Relaxed structures: In0.1875Al0.125Ga0.6875As0.75P0.25/GaAs0.8125P0.1875 on GaAs(001)

Each layer is strained to the substrate's lattice, and an alloy is one quasirandom cell.

Bulk In0.1875Al0.125Ga0.6875As0.75P0.25, strained in its (001) plane (2 Al, 12 As, 11 Ga, 3 In and 4 P atoms), relaxed in r2SCAN+rVV10:
32
Lattice="7.9917 0 0 0 7.9917 0 0 0 11.4159" pbc="T T T"
In 0.048 0.022 0.773
Ga 3.932 0.013 0.798
Ga 0.072 3.973 0.754
Ga 3.928 3.988 0.775
As 5.99 4.005 2.125
P 2.006 3.982 2.153
As 5.903 7.982 2.238
P 2.079 7.991 2.257
Ga 2.028 2.02 3.495
Ga 1.997 5.957 3.534
Ga 5.957 2.023 3.573
Al 6.013 5.967 3.613
As 0.03 2.08 4.875
P 0.028 5.909 4.892
As 3.954 2.003 4.986
As 3.98 5.991 5.005
Al 0.033 4.025 6.333
Ga 3.925 0.013 6.434
Ga 3.968 3.986 6.39
In 0.066 7.965 6.385
As 5.999 3.915 7.72
As 5.908 0.089 7.836
As 2.002 4.004 7.817
P 2.082 7.985 7.922
Ga 2.025 1.985 9.235
Ga 2.042 6.007 9.248
Ga 5.959 2.039 9.282
In 5.96 5.961 9.298
As 0.014 2.081 10.625
As 3.969 2.005 10.743
As 0.116 5.908 10.713
As 3.887 5.996 10.827

A superlattice of the two layers (3 Al, 37 As, 41 Ga, 4 In and 11 P atoms), relaxed in r2SCAN:
96
Lattice="7.9917 0 0 0 7.9917 0 0 0 33.8429" pbc="T T T"
Ga 3.951 4.051 0.722
Ga 0.042 4.001 0.757
Ga 3.946 7.93 0.761
In 0.032 7.986 0.76
P 2.015 4.017 2.104
As 5.974 4.018 2.131
P 2.085 7.959 2.214
As 5.896 7.964 2.233
Ga 2.042 2.021 3.43
Ga 1.997 5.957 3.527
Ga 5.947 2.019 3.552
Al 6.014 5.967 3.622
As 0.042 2.079 4.831
P 0.032 5.908 4.89
As 3.946 2.001 4.962
As 3.977 5.992 5.001
Al 0.037 4.015 6.313
Ga 3.922 0.016 6.422
Ga 3.964 3.982 6.375
In 0.068 7.975 6.37
As 6 3.912 7.702
As 5.908 0.091 7.825
As 2.001 4 7.805
P 2.084 7.987 7.913
Ga 2.031 1.986 9.226
Ga 2.046 6.006 9.238
Ga 5.958 2.042 9.272
In 5.96 5.957 9.291
As 0.019 2.083 10.609
As 3.97 2.013 10.743
As 0.122 5.91 10.703
As 3.885 5.99 10.832
In 0.053 0.028 12.175
Ga 3.93 0.018 12.21
Ga 0.084 3.97 12.156
Ga 3.924 3.984 12.215
As 6.018 4.003 13.535
P 1.985 3.976 13.596
As 5.909 7.987 13.639
P 2.078 0.014 13.673
Ga 1.977 5.976 14.95
Ga 2.01 2.012 14.957
Ga 5.989 2.025 14.981
Al 6.034 5.971 15.005
P 0.02 5.992 16.333
As 0.01 1.999 16.374
As 3.992 2.023 16.387
As 3.992 5.967 16.363
Ga 0.011 4.056 17.734
Ga 0.009 7.932 17.733
Ga 3.989 4.003 17.803
Ga 3.991 7.984 17.754
As 1.985 4.015 19.188
As 6.009 4.018 19.173
As 1.996 7.972 19.169
As 5.999 7.969 19.157
Ga 1.983 1.994 20.561
Ga 6.012 1.995 20.552
Ga 2.038 5.997 20.62
Ga 5.956 5.996 20.615
As 3.999 1.998 21.946
As 7.991 1.995 21.994
As 0 5.997 21.999
P 3.998 5.995 21.971
Ga 3.997 4.037 23.329
Ga 3.997 7.952 23.329
Ga 0 3.997 23.408
Ga -0.001 7.991 23.41
As 2.025 4.001 24.785
As 5.967 4.001 24.785
As 2.024 7.987 24.782
As 5.968 7.987 24.781
Ga 2.052 1.995 26.197
Ga 5.937 1.995 26.194
Ga 2.046 5.997 26.204
Ga 5.943 5.997 26.201
P 3.997 1.989 27.561
As 7.988 1.996 27.57
P 3.997 6.002 27.56
As 7.988 5.995 27.568
Ga 3.997 0 28.901
Ga 3.997 3.995 28.859
Ga 7.985 4.001 28.983
Ga 7.985 7.985 28.986
As 2.043 4.001 30.32
As 5.941 4 30.339
As 2.021 7.984 30.354
As 5.964 7.986 30.374
Ga 2.031 2.012 31.734
Ga 5.95 2.013 31.764
Ga 2.065 5.977 31.765
Ga 5.909 5.977 31.788
As 0.009 2.089 33.096
As 0.003 5.9 33.086
As 3.975 1.988 33.219
P 3.975 5.998 33.189
